Relaxed structures from a DFT study of SiH2(NMe2)2 adsorbed on bare Co(0001)

They can include metastable forms and reference structures, such as a clean host or a free molecule. Learned potentials proposed many of the starting structures, and made any amorphous part.

A slab (C4Co64H14N2Si, net moment 115.1 μB), relaxed in r2SCAN+rVV10 with the first 32 atoms held:
85
Lattice="9.8533 0 0 -4.9267 8.5332 0 0 0 27" pbc="T T F"
Co 0 1.422 5
Co 2.463 1.422 5
Co 4.927 1.422 5
Co 7.39 1.422 5
Co -1.232 3.555 5
Co 1.232 3.555 5
Co 3.695 3.555 5
Co 6.158 3.555 5
Co -2.463 5.689 5
Co 0 5.689 5
Co 2.463 5.689 5
Co 4.927 5.689 5
Co -3.695 7.822 5
Co -1.232 7.822 5
Co 1.232 7.822 5
Co 3.695 7.822 5
Co 1.232 0.711 7.001
Co 3.695 0.711 7.001
Co 6.158 0.711 7.001
Co 8.622 0.711 7.001
Co 0 2.844 7.001
Co 2.463 2.844 7.001
Co 4.927 2.844 7.001
Co 7.39 2.844 7.001
Co -1.232 4.978 7.001
Co 1.232 4.978 7.001
Co 3.695 4.978 7.001
Co 6.158 4.978 7.001
Co -2.463 7.111 7.001
Co 0 7.111 7.001
Co 2.463 7.111 7.001
Co 4.927 7.111 7.001
Co -1.273 3.583 9.048
Co -3.734 7.843 9.048
Co -0.046 1.442 9.05
Co 7.346 1.448 9.062
Co 2.422 1.466 9.079
Co 4.887 1.451 9.061
Co 1.208 3.568 9.077
Co 3.646 3.573 9.137
Co 6.108 3.58 9.064
Co -2.506 5.711 9.064
Co -0.039 5.71 9.053
Co 2.429 5.711 9.058
Co 4.885 5.703 9.061
Co -1.275 7.847 9.053
Co 1.189 7.845 9.063
Co 3.655 7.844 9.061
Co 1.184 0.721 10.969
Co 3.656 0.716 10.96
Co 6.141 0.717 10.992
Co 8.585 0.728 10.985
Co -0.047 2.857 10.967
Co 7.382 2.863 10.976
Co -1.267 4.996 10.982
Co 1.184 5.001 10.958
Co 6.128 4.999 10.982
Co -2.501 7.13 10.984
Co -0.04 7.128 10.983
Co 2.428 7.148 10.991
Co 4.903 7.149 10.979
Co 4.953 2.826 11.061
Co 3.659 5.064 11.057
Co 2.386 2.84 11.161
H 5.033 2.387 12.574
H 3.322 5.348 12.573
Si 4.154 3.85 12.883
N 2.625 2.989 13.313
H 3.547 1.092 13.547
H 1.451 4.743 13.538
H 0.629 3.23 13.946
H 1.827 1.147 13.958
C 2.77 1.701 14.012
C 1.582 3.764 14.004
H 6.538 2.851 14.078
N 5.084 4.366 14.235
H 7.197 4.48 14.28
H 5.629 6.388 14.54
C 6.38 3.806 14.579
H 3.89 6.065 14.585
C 4.866 5.661 14.856
H 3.031 1.862 15.066
H 1.845 3.908 15.061
H 6.451 3.644 15.662
H 4.909 5.576 15.948

A slab (C4Co64H14N2Si, net moment 115.1 μB), relaxed in r2SCAN+rVV10 with the first 32 atoms held:
85
Lattice="9.8533 0 0 -4.9267 8.5332 0 0 0 27" pbc="T T F"
Co 0 1.422 5
Co 2.463 1.422 5
Co 4.927 1.422 5
Co 7.39 1.422 5
Co -1.232 3.555 5
Co 1.232 3.555 5
Co 3.695 3.555 5
Co 6.158 3.555 5
Co -2.463 5.689 5
Co 0 5.689 5
Co 2.463 5.689 5
Co 4.927 5.689 5
Co -3.695 7.822 5
Co -1.232 7.822 5
Co 1.232 7.822 5
Co 3.695 7.822 5
Co 1.232 0.711 7.001
Co 3.695 0.711 7.001
Co 6.158 0.711 7.001
Co 8.622 0.711 7.001
Co 0 2.844 7.001
Co 2.463 2.844 7.001
Co 4.927 2.844 7.001
Co 7.39 2.844 7.001
Co -1.232 4.978 7.001
Co 1.232 4.978 7.001
Co 3.695 4.978 7.001
Co 6.158 4.978 7.001
Co -2.463 7.111 7.001
Co 0 7.111 7.001
Co 2.463 7.111 7.001
Co 4.927 7.111 7.001
Co -2.5 5.712 9.047
Co -3.732 7.846 9.046
Co 1.191 7.839 9.048
Co 3.654 7.847 9.047
Co -0.036 1.447 9.062
Co 4.887 1.446 9.062
Co 7.35 1.444 9.062
Co 2.435 1.451 9.059
Co -1.272 3.578 9.062
Co 1.195 3.574 9.05
Co 3.664 3.58 9.139
Co 6.116 3.57 9.063
Co -0.032 5.708 9.061
Co 2.441 5.689 9.087
Co 4.868 5.701 9.079
Co -1.267 7.847 9.064
Co 1.201 0.723 10.979
Co 3.652 0.74 10.985
Co 6.144 0.701 10.977
Co 8.597 0.731 10.978
Co -0.051 2.856 11.005
Co 7.38 2.851 10.989
Co -1.274 5.006 10.98
Co 1.178 4.998 10.996
Co 6.14 5.006 10.951
Co -2.492 7.139 10.975
Co -0.031 7.131 10.98
Co 2.43 7.13 10.965
Co 4.897 7.151 10.962
Co 2.396 2.849 11.07
Co 4.967 2.821 11.069
Co 3.677 5.038 11.164
H 1.216 3.499 12.039
H 5.363 2.888 12.626
Si 3.681 3.074 12.9
N 3.79 4.826 13.338
H 5.906 4.957 13.448
H 1.827 0.972 13.548
H 1.707 4.939 13.705
H 5.043 6.491 13.666
C 5.017 5.417 13.888
H 2.596 6.451 13.952
C 2.639 5.365 14.078
N 3.345 2.188 14.329
H 3.084 0.083 14.424
C 2.5 1.014 14.407
H 5.06 5.294 14.978
H 2.727 5.132 15.148
H 1.888 1.053 15.317
H 4.827 3.218 15.41
C 4.163 2.361 15.516
H 4.789 1.477 15.697
H 3.538 2.518 16.404

A slab (C4Co64H14N2Si, net moment 114.9 μB), relaxed in r2SCAN+rVV10 with the first 32 atoms held:
85
Lattice="9.8533 0 0 -4.9267 8.5332 0 0 0 27" pbc="T T F"
Co 0 1.422 5
Co 2.463 1.422 5
Co 4.927 1.422 5
Co 7.39 1.422 5
Co -1.232 3.555 5
Co 1.232 3.555 5
Co 3.695 3.555 5
Co 6.158 3.555 5
Co -2.463 5.689 5
Co 0 5.689 5
Co 2.463 5.689 5
Co 4.927 5.689 5
Co -3.695 7.822 5
Co -1.232 7.822 5
Co 1.232 7.822 5
Co 3.695 7.822 5
Co 1.232 0.711 7.001
Co 3.695 0.711 7.001
Co 6.158 0.711 7.001
Co 8.622 0.711 7.001
Co 0 2.844 7.001
Co 2.463 2.844 7.001
Co 4.927 2.844 7.001
Co 7.39 2.844 7.001
Co -1.232 4.978 7.001
Co 1.232 4.978 7.001
Co 3.695 4.978 7.001
Co 6.158 4.978 7.001
Co -2.463 7.111 7.001
Co 0 7.111 7.001
Co 2.463 7.111 7.001
Co 4.927 7.111 7.001
Co 4.885 1.451 9.047
Co -0.037 1.442 9.141
Co 2.401 1.439 9.076
Co 7.362 1.445 9.059
Co -1.278 3.579 9.054
Co 1.19 3.578 9.056
Co 3.652 3.577 9.053
Co 6.118 3.579 9.059
Co -2.504 5.712 9.058
Co -0.042 5.711 9.066
Co 2.422 5.711 9.063
Co 4.886 5.713 9.05
Co -1.271 7.845 9.052
Co 1.188 7.845 9.056
Co -3.737 7.864 9.08
Co 3.652 7.853 9.066
Co 3.677 0.727 10.962
Co 6.104 0.729 10.968
Co 2.435 2.872 10.962
Co 4.891 2.868 10.976
Co 7.35 2.868 10.965
Co -1.273 5.012 11.01
Co 1.206 5.006 11.015
Co 3.658 4.994 10.979
Co 6.132 4.997 10.978
Co -2.485 7.12 10.966
Co -0.034 7.138 10.986
Co 2.412 7.113 10.983
Co 4.898 7.111 10.957
Co 1.24 0.715 11.146
Co 8.529 0.69 11.085
Co -0.037 2.911 11.061
H -0.027 4.284 12.012
H 8.438 0.347 12.668
Si -0.395 1.649 12.889
N 1.109 0.777 13.325
H 2.301 2.518 13.506
H 5.078 7.437 13.575
H 3.145 0.994 13.824
H 6.829 3.236 13.883
H -3.043 7.45 13.935
C 2.198 1.529 13.961
H 6.827 1.464 13.976
C -3.971 8.024 14.022
N -1.136 2.335 14.295
C 7.267 2.367 14.402
H -0.923 4.443 14.425
H 0.542 3.521 14.775
C -0.541 3.522 14.893
H 2.013 1.647 15.037
H -4.198 8.183 15.084
H 6.98 2.427 15.458
H -0.774 3.559 15.962

The free adsorbate (C4H14N2Si), relaxed in r2SCAN+rVV10:
21
C4H14N2Si
Si 0.111 0.123 -1.157
H 0.848 -0.86 -1.987
H -0.481 1.27 -1.886
C 2.381 0.02 0.438
N 1.304 0.807 -0.125
C 1.063 2.037 0.601
H 2.549 -0.876 -0.162
H 3.313 0.596 0.451
H 2.175 -0.295 1.472
H 1.968 2.655 0.622
H 0.274 2.615 0.118
H 0.763 1.857 1.644
C -1.12 -2.098 -0.049
N -1.237 -0.735 -0.522
C -2.415 -0.06 -0.019
H -2.001 -2.684 -0.338
H -0.242 -2.578 -0.485
H -1.031 -2.156 1.046
H -2.481 0.947 -0.432
H -2.416 0.019 1.078
H -3.323 -0.603 -0.309

A slab (C4Co64H14N2Si, net moment 102.6 μB), relaxed in rev-vdW-DF2 with the first 32 atoms held:
85
Lattice="9.8918 0 0 -4.9459 8.5665 0 0 0 27.1053" pbc="T T F"
Co 0 1.428 5.019
Co 2.473 1.428 5.019
Co 4.946 1.428 5.019
Co 7.419 1.428 5.019
Co -1.237 3.569 5.019
Co 1.237 3.569 5.019
Co 3.709 3.569 5.019
Co 6.182 3.569 5.019
Co -2.473 5.711 5.019
Co 0 5.711 5.019
Co 2.473 5.711 5.019
Co 4.946 5.711 5.019
Co -3.709 7.853 5.019
Co -1.237 7.853 5.019
Co 1.237 7.853 5.019
Co 3.709 7.853 5.019
Co 1.237 0.714 7.028
Co 3.709 0.714 7.028
Co 6.182 0.714 7.028
Co 8.656 0.714 7.028
Co 0 2.855 7.028
Co 2.473 2.855 7.028
Co 4.946 2.855 7.028
Co 7.419 2.855 7.028
Co -1.237 4.997 7.028
Co 1.237 4.997 7.028
Co 3.709 4.997 7.028
Co 6.182 4.997 7.028
Co -2.473 7.139 7.028
Co 0 7.139 7.028
Co 2.473 7.139 7.028
Co 4.946 7.139 7.028
Co 0.005 1.424 9.061
Co 2.48 1.447 9.081
Co 4.951 1.426 9.051
Co 7.425 1.424 9.061
Co -1.229 3.568 9.061
Co 1.262 3.556 9.083
Co 3.707 3.562 9.106
Co 6.183 3.568 9.057
Co -2.47 5.706 9.069
Co 0.003 5.707 9.062
Co 2.48 5.705 9.053
Co 4.95 5.701 9.059
Co -1.233 7.847 9.061
Co 3.715 7.848 9.062
Co -3.702 7.85 9.06
Co 1.245 7.851 9.075
Co 1.231 0.706 10.996
Co 3.714 0.685 10.981
Co 6.196 0.701 11.012
Co 8.659 0.711 11.007
Co -0.009 2.85 10.998
Co 5.01 2.813 11.047
Co 7.45 2.854 10.999
Co -1.235 4.994 11.011
Co 1.216 5.01 10.982
Co 6.2 5.003 11.007
Co -2.472 7.136 11.008
Co 0 7.136 11.012
Co 2.471 7.151 11.011
Co 4.964 7.16 10.999
Co 3.708 5.068 11.05
Co 2.438 2.832 11.161
H 5.146 2.36 12.54
H 3.418 5.398 12.558
Si 4.243 3.865 12.851
N 2.709 2.986 13.306
H 3.644 1.083 13.538
H 1.537 4.754 13.532
H 1.924 1.144 14.001
C 2.874 1.704 14.02
H 0.72 3.238 13.994
C 1.682 3.776 14.015
H 6.451 2.697 14.199
N 5.207 4.406 14.182
H 4.258 6.292 14.307
H 7.277 4.226 14.587
C 6.336 3.659 14.717
H 6.004 6.309 14.657
C 5.071 5.726 14.781
H 3.165 1.881 15.073
H 1.978 3.939 15.069
H 6.203 3.459 15.797
H 4.856 5.651 15.864

A slab (C4Co64H14N2Si, net moment 104.8 μB), relaxed in vdW-DF2 with the first 32 atoms held:
85
Lattice="10.2031 0 0 -5.1016 8.8362 0 0 0 27.9585" pbc="T T F"
Co 0 1.472 5.178
Co 2.55 1.472 5.178
Co 5.102 1.472 5.178
Co 7.652 1.472 5.178
Co -1.276 3.681 5.178
Co 1.276 3.681 5.178
Co 3.826 3.681 5.178
Co 6.377 3.681 5.178
Co -2.55 5.891 5.178
Co 0 5.891 5.178
Co 2.55 5.891 5.178
Co 5.102 5.891 5.178
Co -3.826 8.1 5.178
Co -1.276 8.1 5.178
Co 1.276 8.1 5.178
Co 3.826 8.1 5.178
Co 1.276 0.736 7.249
Co 3.826 0.736 7.249
Co 6.377 0.736 7.249
Co 8.928 0.736 7.249
Co 0 2.945 7.249
Co 2.55 2.945 7.249
Co 5.102 2.945 7.249
Co 7.652 2.945 7.249
Co -1.276 5.155 7.249
Co 1.276 5.155 7.249
Co 3.826 5.155 7.249
Co 6.377 5.155 7.249
Co -2.55 7.363 7.249
Co 0 7.363 7.249
Co 2.55 7.363 7.249
Co 5.102 7.363 7.249
Co 0.01 1.467 9.346
Co 7.665 1.467 9.345
Co -1.264 3.68 9.341
Co -2.542 5.885 9.35
Co 0.009 5.885 9.344
Co -3.813 8.093 9.341
Co -1.266 8.093 9.343
Co 3.837 8.094 9.346
Co 2.562 1.493 9.37
Co 5.112 1.483 9.352
Co 1.308 3.663 9.373
Co 3.829 3.672 9.432
Co 6.373 3.672 9.354
Co 2.574 5.875 9.354
Co 5.102 5.872 9.356
Co 1.286 8.093 9.352
Co 1.271 0.721 11.336
Co 3.835 0.7 11.312
Co 6.4 0.716 11.342
Co -0.011 2.937 11.339
Co 7.693 2.939 11.334
Co 1.253 5.169 11.315
Co 6.413 5.166 11.333
Co -2.544 7.361 11.349
Co 2.551 7.38 11.342
Co 5.124 7.388 11.334
Co 8.936 0.731 11.35
Co 5.172 2.909 11.447
Co -1.267 5.15 11.351
Co 3.835 5.222 11.447
Co 0.004 7.358 11.352
Co 2.497 2.908 11.527
H 5.235 2.585 13.033
H 3.601 5.436 13.037
Si 4.371 3.984 13.345
N 2.837 3.105 13.815
H 1.646 4.868 14.049
H 3.759 1.189 14.058
H 2.057 1.26 14.533
C 3.003 1.807 14.54
H 0.847 3.362 14.525
C 1.797 3.904 14.534
H 6.606 2.833 14.721
N 5.366 4.554 14.657
H 4.41 6.442 14.806
H 7.456 4.36 15.01
H 6.161 6.485 15.066
C 6.521 3.811 15.194
C 5.248 5.9 15.244
H 3.301 1.983 15.583
H 2.095 4.076 15.578
H 6.42 3.664 16.277
H 5.09 5.84 16.329

The free adsorbate (C4H14N2Si), relaxed in rev-vdW-DF2:
21
C4H14N2Si
Si -0.702 0.203 -0.849
H -1.865 -0.658 -1.244
H -0.633 1.381 -1.775
C 0.608 -2.158 -1.59
N 0.63 -0.889 -0.889
C 1.96 -0.466 -0.491
H -0.424 -2.439 -1.839
H 1.191 -2.127 -2.531
H 1.04 -2.959 -0.961
H 2.63 -0.323 -1.362
H 1.907 0.482 0.063
H 2.431 -1.219 0.169
C -0.783 0.124 1.917
N -0.779 0.931 0.711
C -1.147 2.315 0.934
H -1.786 0.079 2.386
H -0.462 -0.902 1.688
H -0.085 0.538 2.669
H -1.098 2.881 -0.006
H -0.459 2.791 1.658
H -2.173 2.415 1.34

The free adsorbate (C4H14N2Si), relaxed in vdW-DF2:
21
C4H14N2Si
Si -0.699 0.209 -0.852
H -1.854 -0.641 -1.249
H -0.623 1.38 -1.767
C 0.614 -2.182 -1.597
N 0.645 -0.885 -0.908
C 2 -0.465 -0.524
H -0.413 -2.46 -1.834
H 1.189 -2.164 -2.534
H 1.044 -2.966 -0.961
H 2.656 -0.351 -1.399
H 1.963 0.488 0.005
H 2.46 -1.205 0.142
C -0.814 0.121 1.945
N -0.795 0.933 0.72
C -1.163 2.336 0.951
H -1.814 0.093 2.402
H -0.508 -0.902 1.723
H -0.119 0.528 2.691
H -1.103 2.901 0.021
H -0.482 2.798 1.677
H -2.184 2.435 1.346

A slab (C4Co64H14N2Si, net moment 102.7 μB), relaxed in rev-vdW-DF2 with the first 32 atoms held:
85
Lattice="9.8918 0 0 -4.9459 8.5665 0 0 0 27.1053" pbc="T T F"
Co 0 1.428 5.019
Co 2.473 1.428 5.019
Co 4.946 1.428 5.019
Co 7.419 1.428 5.019
Co -1.237 3.569 5.019
Co 1.237 3.569 5.019
Co 3.709 3.569 5.019
Co 6.182 3.569 5.019
Co -2.473 5.711 5.019
Co 0 5.711 5.019
Co 2.473 5.711 5.019
Co 4.946 5.711 5.019
Co -3.709 7.853 5.019
Co -1.237 7.853 5.019
Co 1.237 7.853 5.019
Co 3.709 7.853 5.019
Co 1.237 0.714 7.028
Co 3.709 0.714 7.028
Co 6.182 0.714 7.028
Co 8.656 0.714 7.028
Co 0 2.855 7.028
Co 2.473 2.855 7.028
Co 4.946 2.855 7.028
Co 7.419 2.855 7.028
Co -1.237 4.997 7.028
Co 1.237 4.997 7.028
Co 3.709 4.997 7.028
Co 6.182 4.997 7.028
Co -2.473 7.139 7.028
Co 0 7.139 7.028
Co 2.473 7.139 7.028
Co 4.946 7.139 7.028
Co 0.005 1.426 9.061
Co 2.484 1.432 9.056
Co 4.948 1.427 9.06
Co 7.424 1.424 9.063
Co -1.236 3.565 9.07
Co 1.24 3.569 9.052
Co 3.716 3.574 9.114
Co 6.184 3.564 9.055
Co -2.465 5.712 9.057
Co 0.006 5.714 9.066
Co 2.492 5.693 9.09
Co 4.933 5.698 9.079
Co 1.242 7.848 9.062
Co 3.713 7.849 9.059
Co -3.704 7.851 9.057
Co -1.229 7.853 9.068
Co 1.24 0.707 11
Co 3.706 0.711 11.003
Co 6.201 0.688 11.004
Co 8.664 0.713 11.002
Co -0.016 2.846 11.022
Co 7.441 2.85 11.009
Co -1.238 5.005 11.008
Co 1.213 5 11.01
Co 6.213 5.008 10.976
Co -2.467 7.147 11.002
Co 0.005 7.141 11.008
Co 2.473 7.144 10.998
Co 4.954 7.158 10.989
Co 2.439 2.837 11.069
Co 5.018 2.817 11.058
Co 3.73 5.046 11.16
H 1.273 3.469 12.041
H 5.432 2.854 12.589
Si 3.71 3.031 12.875
N 3.825 4.806 13.307
H 5.952 4.91 13.45
H 1.726 4.946 13.649
H 1.697 1.172 13.691
H 5.092 6.436 13.792
C 5.055 5.341 13.922
H 2.648 6.437 13.977
C 2.669 5.337 14.056
N 3.478 2.108 14.316
H 2.878 0.069 14.45
C 2.453 1.092 14.486
H 5.081 5.117 15.006
H 2.738 5.053 15.124
H 5.295 2.799 15.151
H 4.964 1.072 15.418
C 4.495 2.074 15.356
H 1.945 1.219 15.461
H 4.063 2.307 16.347

A slab (C4Co64H14N2Si, net moment 104.9 μB), relaxed in vdW-DF2 with the first 32 atoms held:
85
Lattice="10.2031 0 0 -5.1016 8.8362 0 0 0 27.9585" pbc="T T F"
Co 0 1.472 5.178
Co 2.55 1.472 5.178
Co 5.102 1.472 5.178
Co 7.652 1.472 5.178
Co -1.276 3.681 5.178
Co 1.276 3.681 5.178
Co 3.826 3.681 5.178
Co 6.377 3.681 5.178
Co -2.55 5.891 5.178
Co 0 5.891 5.178
Co 2.55 5.891 5.178
Co 5.102 5.891 5.178
Co -3.826 8.1 5.178
Co -1.276 8.1 5.178
Co 1.276 8.1 5.178
Co 3.826 8.1 5.178
Co 1.276 0.736 7.249
Co 3.826 0.736 7.249
Co 6.377 0.736 7.249
Co 8.928 0.736 7.249
Co 0 2.945 7.249
Co 2.55 2.945 7.249
Co 5.102 2.945 7.249
Co 7.652 2.945 7.249
Co -1.276 5.155 7.249
Co 1.276 5.155 7.249
Co 3.826 5.155 7.249
Co 6.377 5.155 7.249
Co -2.55 7.363 7.249
Co 0 7.363 7.249
Co 2.55 7.363 7.249
Co 5.102 7.363 7.249
Co 2.565 1.481 9.348
Co 7.663 1.465 9.347
Co 1.291 3.674 9.343
Co -2.54 5.888 9.339
Co -3.816 8.095 9.341
Co -1.266 8.094 9.349
Co 1.282 8.091 9.339
Co 3.835 8.094 9.346
Co 0.008 1.47 9.35
Co 5.107 1.479 9.357
Co -1.268 3.676 9.352
Co 3.837 3.681 9.445
Co 6.373 3.667 9.358
Co 0.01 5.889 9.351
Co 2.575 5.866 9.382
Co 5.087 5.874 9.369
Co 1.281 0.722 11.344
Co 3.818 0.718 11.324
Co 6.404 0.704 11.334
Co 8.94 0.734 11.347
Co 7.688 2.935 11.341
Co -1.283 5.16 11.347
Co 1.246 5.156 11.347
Co 6.414 5.166 11.311
Co -2.544 7.367 11.348
Co 0.009 7.36 11.345
Co 2.549 7.373 11.333
Co 5.114 7.385 11.336
Co -0.013 2.929 11.371
Co 2.523 2.916 11.473
Co 5.175 2.896 11.457
Co 3.85 5.23 11.526
H 1.278 3.609 12.375
H 5.41 2.936 13.122
Si 3.818 3.141 13.349
N 3.846 4.911 13.809
H 5.972 5 14.051
H 1.732 5.137 14.054
C 5.072 5.375 14.536
C 2.657 5.471 14.522
H 5.105 6.468 14.527
H 2.687 6.563 14.48
H 4.037 0.056 14.592
H 5.445 1.135 14.661
N 3.585 2.149 14.781
H 1.73 1.08 14.89
C 4.439 0.974 15.048
H 1.596 2.831 15.106
C 2.222 1.965 15.323
H 5.058 5.027 15.577
H 2.657 5.159 15.575
H 4.507 0.813 16.13
H 2.268 1.834 16.41
